Relaxed structures from a DFT study of Mo on In's site next to interstitial O in In2O3 (Ia-3)

They can include metastable forms, forms that only their symmetry keeps from distorting, and reference structures, such as a clean host or a free molecule. Many lattices were held, and may come from another functional. Learned potentials proposed many of the starting structures, and made any amorphous part.

A supercell with the defect (31 In, 1 Mo and 49 O atoms, charge +3), relaxed in r2SCAN:
81
Lattice="0 10.157 0 0 0 -10.157 -10.157 0 0" pbc="T T T"
In -7.583 7.978 -10.153
O -6.503 1.442 -9.152
O -3.754 3.741 -9.165
O -1.418 8.814 -9.18
O -8.667 6.195 -9.11
O -0.936 1.442 -8.851
O -4.065 6.524 -8.854
O -9.16 3.733 -8.762
O -6.028 8.841 -8.845
O -3.714 0.965 -8.734
O -1.315 6.043 -8.741
O -8.802 9.084 -8.723
O -6.605 4.16 -8.511
In -5.017 2.475 -7.89
In -0.036 7.616 -7.942
Mo -8.041 4.989 -7.741
In -2.157 0.011 -7.631
In -2.895 5.089 -7.616
In -7.285 10.147 -7.604
O -6.673 6.439 -7.5
In -4.915 7.803 -7.385
In -0.05 2.499 -7.277
O -8.809 1.02 -6.51
O -1.319 4.106 -6.514
O -9.093 6.373 -6.549
O -3.679 9.257 -6.478
O -6.043 1.38 -6.403
O -4.094 3.668 -6.387
O -0.939 8.706 -6.396
O -8.643 3.83 -6.285
O -6.684 5.594 -6.325
O -1.422 1.331 -6.051
O -3.764 6.456 -6.077
O -6.459 8.732 -6.054
In -0.008 0.014 -5.066
In -7.586 2.191 -5.08
In -2.53 2.851 -5.06
In -0.029 5.093 -5.092
In -2.549 7.975 -5.066
In -4.966 5.069 -4.956
In -7.63 7.309 -5.025
In -5.083 10.139 -5.04
O -3.66 1.334 -4.101
O -6.518 3.747 -4.102
O -1.444 6.417 -4.146
O -8.746 8.83 -4.114
O -9.174 1.453 -3.766
O -0.943 3.661 -3.76
O -8.835 6.039 -3.699
O -6.056 6.494 -3.745
O -4.111 8.72 -3.74
O -1.339 9.194 -3.651
O -6.424 0.97 -3.642
O -3.713 4.063 -3.598
In -5.092 2.524 -2.867
In -0.02 7.634 -2.893
In -2.187 5.084 -2.551
In -2.886 0.002 -2.541
In -7.301 5.084 -2.534
In -7.963 10.145 -2.548
In -0.033 2.507 -2.218
In -5.08 7.642 -2.198
O -3.737 6.069 -1.465
O -1.35 0.963 -1.423
O -8.836 4.09 -1.397
O -0.966 6.506 -1.359
O -6.421 9.195 -1.432
O -4.119 1.451 -1.337
O -6.06 3.681 -1.283
O -9.175 8.684 -1.326
O -8.755 1.299 -0.983
O -1.46 3.727 -0.975
O -3.658 8.839 -0.971
O -6.525 6.414 -0.937
In -7.629 2.814 -0.095
In -0.077 5.06 -0.058
In -5.081 0.052 -0.035
In -2.562 2.196 -0.005
In -5.032 5.118 -0.042
In -2.529 7.305 -0.04
In -0.013 10.118 -0.024

A supercell with the defect (31 In, 1 Mo and 49 O atoms, charge +3), relaxed in HSE06:
81
Lattice="0 10.157 0 0 0 -10.157 -10.157 0 0" pbc="T T T"
O -6.499 1.454 -9.152
O -3.769 3.749 -9.161
O -1.411 8.818 -9.176
O -8.66 6.178 -9.095
O -4.06 6.531 -8.861
O -0.941 1.442 -8.85
O -9.16 3.734 -8.761
O -6.028 8.851 -8.845
O -3.709 0.975 -8.738
O -1.314 6.052 -8.741
O -8.798 9.079 -8.727
O -6.628 4.155 -8.459
In -5.013 2.467 -7.887
In -0.033 7.617 -7.938
Mo -8.042 4.983 -7.736
In -2.156 0.011 -7.631
In -2.897 5.091 -7.618
In -7.285 10.146 -7.605
O -6.669 6.414 -7.471
In -4.922 7.8 -7.389
In -0.049 2.498 -7.278
O -8.807 1.019 -6.508
O -1.323 4.102 -6.516
O -9.093 6.374 -6.548
O -3.679 9.247 -6.484
O -6.046 1.371 -6.404
O -4.089 3.664 -6.388
O -0.944 8.707 -6.396
O -8.653 3.833 -6.29
O -6.703 5.591 -6.32
O -1.418 1.331 -6.056
O -3.773 6.449 -6.083
O -6.455 8.727 -6.056
In -0.008 0.014 -5.064
In -7.583 2.185 -5.078
In -2.53 2.851 -5.06
In -0.035 5.098 -5.096
In -2.55 7.972 -5.07
In -4.973 5.059 -4.958
In -7.634 7.312 -5.02
In -5.078 10.137 -5.042
O -3.659 1.335 -4.096
O -6.521 3.738 -4.089
O -1.446 6.418 -4.143
O -8.747 8.831 -4.106
O -9.169 1.455 -3.768
O -0.951 3.665 -3.763
O -8.839 6.046 -3.7
O -6.063 6.489 -3.747
O -4.102 8.723 -3.745
O -1.336 9.187 -3.653
O -6.419 0.971 -3.643
O -3.719 4.063 -3.598
In -5.093 2.523 -2.863
In -0.02 7.634 -2.889
In -2.188 5.087 -2.556
In -7.959 10.145 -2.55
In -2.878 0.006 -2.545
In -7.307 5.086 -2.533
In -0.034 2.51 -2.224
In -5.078 7.647 -2.207
O -3.733 6.085 -1.475
O -1.347 0.973 -1.425
O -8.841 4.086 -1.394
O -0.97 6.504 -1.358
O -6.415 9.193 -1.434
O -4.114 1.455 -1.335
O -6.07 3.69 -1.273
O -9.167 8.686 -1.325
O -8.758 1.298 -0.993
O -1.465 3.732 -0.98
O -3.653 8.845 -0.982
O -6.522 6.419 -0.942
In -7.637 2.809 -0.099
In -5.016 5.129 -0.063
In -0.081 5.059 -0.054
In -5.074 0.054 -0.037
In -2.56 2.201 -0.007
In -2.524 7.314 -0.041
In -7.576 7.984 0
In -0.012 10.12 -0.026

A supercell with the defect (31 In, 1 Mo and 49 O atoms, charge +3), relaxed in PBEsol:
81
Lattice="0 10.157 0 0 0 -10.157 -10.157 0 0" pbc="T T T"
In -7.584 7.977 -10.155
O -6.505 1.44 -9.152
O -3.754 3.741 -9.162
O -1.416 8.813 -9.178
O -8.658 6.191 -9.112
O -0.938 1.439 -8.85
O -4.064 6.522 -8.852
O -9.16 3.733 -8.765
O -6.031 8.841 -8.844
O -3.715 0.968 -8.737
O -1.315 6.047 -8.744
O -8.803 9.082 -8.726
O -6.6 4.148 -8.499
In -5.019 2.476 -7.892
In -0.035 7.616 -7.94
Mo -8.036 4.988 -7.742
In -2.155 0.013 -7.631
In -2.894 5.089 -7.616
In -7.286 10.144 -7.604
O -6.674 6.434 -7.496
In -4.912 7.805 -7.385
In -0.046 2.501 -7.277
O -8.809 1.017 -6.507
O -1.321 4.103 -6.513
O -9.093 6.373 -6.55
O -3.679 9.26 -6.474
O -6.047 1.375 -6.406
O -4.092 3.671 -6.388
O -0.943 8.711 -6.396
O -8.642 3.83 -6.284
O -6.69 5.601 -6.321
O -1.419 1.334 -6.053
O -3.762 6.457 -6.079
O -6.455 8.726 -6.059
In -0.009 0.017 -5.064
In -7.587 2.192 -5.082
In -2.53 2.854 -5.059
In -0.027 5.095 -5.096
In -2.548 7.977 -5.067
In -4.964 5.069 -4.955
In -7.635 7.309 -5.023
In -5.085 10.138 -5.039
O -3.664 1.336 -4.099
O -6.516 3.747 -4.102
O -1.441 6.419 -4.145
O -8.75 8.83 -4.111
O -9.171 1.454 -3.765
O -0.945 3.666 -3.761
O -8.836 6.041 -3.698
O -6.059 6.491 -3.745
O -4.109 8.722 -3.74
O -1.34 9.193 -3.651
O -6.426 0.973 -3.645
O -3.713 4.062 -3.596
In -5.094 2.524 -2.868
In -0.021 7.634 -2.893
In -2.183 5.087 -2.553
In -2.887 0.004 -2.541
In -7.302 5.084 -2.533
In -7.964 10.145 -2.549
In -0.035 2.508 -2.218
In -5.08 7.642 -2.198
O -3.736 6.072 -1.465
O -1.351 0.965 -1.421
O -8.837 4.089 -1.394
O -0.968 6.505 -1.359
O -6.421 9.193 -1.431
O -4.118 1.45 -1.338
O -6.066 3.683 -1.283
O -9.171 8.685 -1.328
O -8.761 1.299 -0.988
O -1.461 3.727 -0.98
O -3.66 8.839 -0.973
O -6.521 6.414 -0.939
In -7.635 2.814 -0.093
In -0.077 5.058 -0.054
In -5.082 0.052 -0.036
In -2.561 2.196 -0.005
In -5.029 5.115 -0.045
In -2.528 7.304 -0.039
In -0.014 10.117 -0.025

A supercell with the defect (31 In, 1 Mo and 49 O atoms, charge +3), relaxed in RPBE:
81
Lattice="0 10.157 0 0 0 -10.157 -10.157 0 0" pbc="T T T"
In -7.587 7.974 -10.15
O -3.743 3.742 -9.162
O -1.428 8.813 -9.179
O -6.515 1.434 -9.149
O -8.653 6.187 -9.126
O -0.93 1.449 -8.861
O -4.068 6.529 -8.855
O -9.155 3.716 -8.772
O -6.027 8.831 -8.85
O -3.72 0.958 -8.727
O -1.31 6.037 -8.734
O -8.81 9.088 -8.714
O -6.587 4.146 -8.506
In -5.016 2.474 -7.887
In -0.036 7.611 -7.94
Mo -8.03 4.984 -7.748
In -2.148 0.013 -7.632
In -2.895 5.09 -7.614
In -7.286 10.144 -7.603
O -6.665 6.443 -7.517
In -4.899 7.817 -7.382
In -0.047 2.5 -7.279
O -8.815 1.012 -6.517
O -1.314 4.107 -6.527
O -9.087 6.38 -6.548
O -3.677 9.279 -6.472
O -6.045 1.389 -6.395
O -4.098 3.669 -6.378
O -0.933 8.697 -6.388
O -8.631 3.831 -6.279
O -6.669 5.591 -6.334
O -3.749 6.461 -6.076
O -6.458 8.735 -6.057
O -1.43 1.33 -6.049
In -0.009 0.019 -5.065
In -7.591 2.198 -5.081
In -2.531 2.856 -5.058
In -0.024 5.092 -5.1
In -2.546 7.982 -5.064
In -7.633 7.306 -5.034
In -5.09 10.14 -5.032
In -4.956 5.081 -4.946
O -1.451 6.41 -4.154
O -3.656 1.332 -4.101
O -6.525 3.76 -4.108
O -8.738 8.836 -4.122
O -9.176 1.467 -3.771
O -0.938 3.655 -3.768
O -8.84 6.037 -3.692
O -6.058 6.507 -3.75
O -4.114 8.71 -3.74
O -6.426 0.972 -3.631
O -3.715 4.063 -3.58
O -1.333 9.199 -3.639
In -5.099 2.527 -2.868
In -0.019 7.631 -2.901
In -2.18 5.089 -2.553
In -7.97 10.142 -2.55
In -2.891 0.003 -2.54
In -7.304 5.085 -2.533
In -0.039 2.505 -2.216
In -5.085 7.642 -2.191
O -3.744 6.066 -1.474
O -1.348 0.957 -1.428
O -8.846 4.09 -1.41
O -0.962 6.515 -1.355
O -6.421 9.197 -1.438
O -4.123 1.464 -1.332
O -6.063 3.672 -1.278
O -9.176 8.667 -1.323
O -8.754 1.288 -0.982
O -1.474 3.73 -0.976
O -3.654 8.846 -0.964
O -6.535 6.405 -0.934
In -7.638 2.811 -0.095
In -0.078 5.055 -0.056
In -5.089 0.058 -0.037
In -2.563 2.194 -0.001
In -5.035 5.112 -0.038
In -2.53 7.301 -0.043
In -0.015 10.109 -0.026

A supercell with the defect (63 In, 1 Mo and 97 O atoms, charge +3), relaxed in r2SCAN:
161
Lattice="0 -10.157 -10.157 0 -10.157 10.157 -10.157 0 10.157" pbc="T T T"
In -2.165 -10.135 -7.631
In -0.062 -7.655 -7.264
O -0.955 -11.568 -6.416
O -1.432 -8.813 -6.036
In -2.533 -12.336 -5.067
In -5.083 -10.153 -5.043
O -1.451 -13.901 -4.133
O -3.656 -8.814 -4.086
O -0.952 -6.503 -3.755
O -4.11 -11.587 -3.734
O -1.336 -11.12 -3.644
In -0.002 -12.687 -2.893
In -2.196 -15.223 -2.549
In -2.882 -10.151 -2.53
In -2.193 -5.083 -2.541
In -0.027 -17.804 -2.223
In -5.083 -12.687 -2.194
In -0.007 -7.62 -2.188
O -3.743 -14.261 -1.438
O -6.422 -11.114 -1.418
O -1.342 -9.185 -1.423
O -0.96 -3.664 -1.352
O -0.979 -13.792 -1.348
O -4.122 -8.712 -1.322
O -1.439 -16.592 -0.991
O -3.658 -11.483 -0.968
O -1.45 -6.413 -0.955
In -0.083 -15.248 -0.069
In -2.566 -13.027 -0.006
In -7.614 -12.352 0.004
In -0.001 -10.172 -0.007
In -5.079 -10.147 -0.001
In -2.544 -7.957 0.005
In -2.506 -2.865 -0.03
O -3.646 -16.569 0.97
O -1.425 -11.506 0.971
O -6.492 -8.726 0.999
O -3.759 -6.419 0.994
O -1.421 -1.334 0.977
O -0.942 -18.856 1.311
O -4.108 -13.805 1.335
O -6.049 -11.545 1.343
O -0.962 -8.747 1.336
O -4.069 -3.635 1.312
O -1.315 -14.275 1.415
O -8.819 -11.102 1.429
O -3.725 -9.193 1.427
O -1.34 -4.106 1.426
O -6.618 -6.008 1.646
In -0.047 -12.696 2.202
In -5.019 -7.673 2.26
In -2.898 -15.236 2.539
In -7.285 -10.155 2.547
In -2.188 -10.169 2.541
In -2.879 -5.067 2.543
In -4.908 -2.356 2.781
In -5.084 -12.696 2.879
O -1.308 -16.201 3.647
O -3.731 -11.131 3.645
O -1.35 -6.054 3.649
O -4.102 -16.667 3.747
O -6.414 -14.266 3.669
O -9.182 -13.814 3.747
O -8.812 -9.109 3.66
O -6.044 -8.747 3.746
O -3.683 -0.892 3.69
O -0.948 -11.625 3.759
O -4.101 -6.484 3.762
O -6.687 -4.565 3.82
O -8.649 -6.314 3.875
O -3.65 -13.905 4.108
O -6.514 -11.494 4.108
O -1.416 -8.832 4.095
O -3.761 -3.694 4.083
In -2.557 -17.435 5.094
In -5.083 -15.233 5.092
In -0.035 -15.22 5.078
In -7.621 -13.039 5.085
In -2.554 -12.356 5.08
In -5.075 -10.179 5.084
In -0.007 -10.152 5.076
In -10.155 -10.148 5.094
In -7.587 -7.97 5.081
In -2.512 -7.303 5.084
In -7.622 -2.849 5.128
In -4.963 -5.096 5.189
O -1.419 -13.891 6.036
O -3.656 -8.825 6.037
O -6.519 -6.407 6.01
O -6.509 -16.579 6.096
O -8.731 -11.484 6.054
O -6.064 -13.812 6.45
O -4.108 -11.59 6.412
O -9.175 -8.693 6.399
O -0.962 -6.498 6.414
O -8.818 -4.121 6.438
O -6.041 -3.663 6.382
O -6.424 -19.34 6.52
O -3.741 -16.203 6.517
O -8.836 -14.269 6.522
O -1.341 -11.127 6.497
O -6.417 -9.195 6.502
O -3.714 -6.097 6.55
In -5.078 -17.766 7.293
In -0.017 -12.689 7.275
In -5.092 -7.643 7.279
In -7.292 -15.22 7.629
In -7.961 -10.155 7.619
In -2.881 -10.161 7.608
In -7.287 -5.088 7.615
In -5.074 -12.679 7.956
O -3.735 -14.246 8.707
O -6.414 -11.127 8.718
O -1.347 -9.195 8.732
O -8.832 -6.045 8.721
O -8.823 -16.222 8.776
O -9.175 -11.618 8.841
O -4.104 -8.723 8.806
O -6.06 -6.504 8.798
O -9.183 -1.437 8.806
O -6.05 -16.631 8.895
O -8.754 -18.996 9.174
O -6.524 -13.903 9.247
O -3.649 -11.488 9.183
O -8.735 -8.833 9.188
O -6.51 -3.733 9.159
In -7.62 -17.5 10.067
In -5.032 -15.189 10.129
In -0.013 -10.183 10.139
In -5.078 -10.114 10.126
In -2.556 -7.962 10.15
In -5.083 -5.082 10.147
In -7.581 -12.332 10.157
In -7.623 -7.273 10.158
In -10.152 -5.077 10.166
O -6.517 -8.808 11.133
O -8.727 -3.728 11.132
O -8.675 -14.125 11.197
O -6.019 -11.512 11.467
O -9.185 -6.5 11.494
O -9.171 -16.579 11.558
O -8.8 -11.25 11.59
O -3.727 -9.185 11.581
O -6.411 -6.043 11.578
In -5.082 -7.621 12.361
In -10.146 -2.54 12.364
Mo -8.057 -15.323 12.574
In -7.273 -10.17 12.7
In -7.951 -5.078 12.698
O -6.677 -13.879 12.8
In -10.145 -7.623 13.029
O -9.099 -13.94 13.754
O -8.813 -9.217 13.796
O -6.046 -8.765 13.905
O -6.444 -11.59 14.26
O -8.726 -6.432 14.264
In -7.614 -7.962 15.236
In -10.153 -5.082 15.224
O -8.744 -11.499 16.195
O -9.185 -8.742 16.569
In -7.962 -10.169 17.768
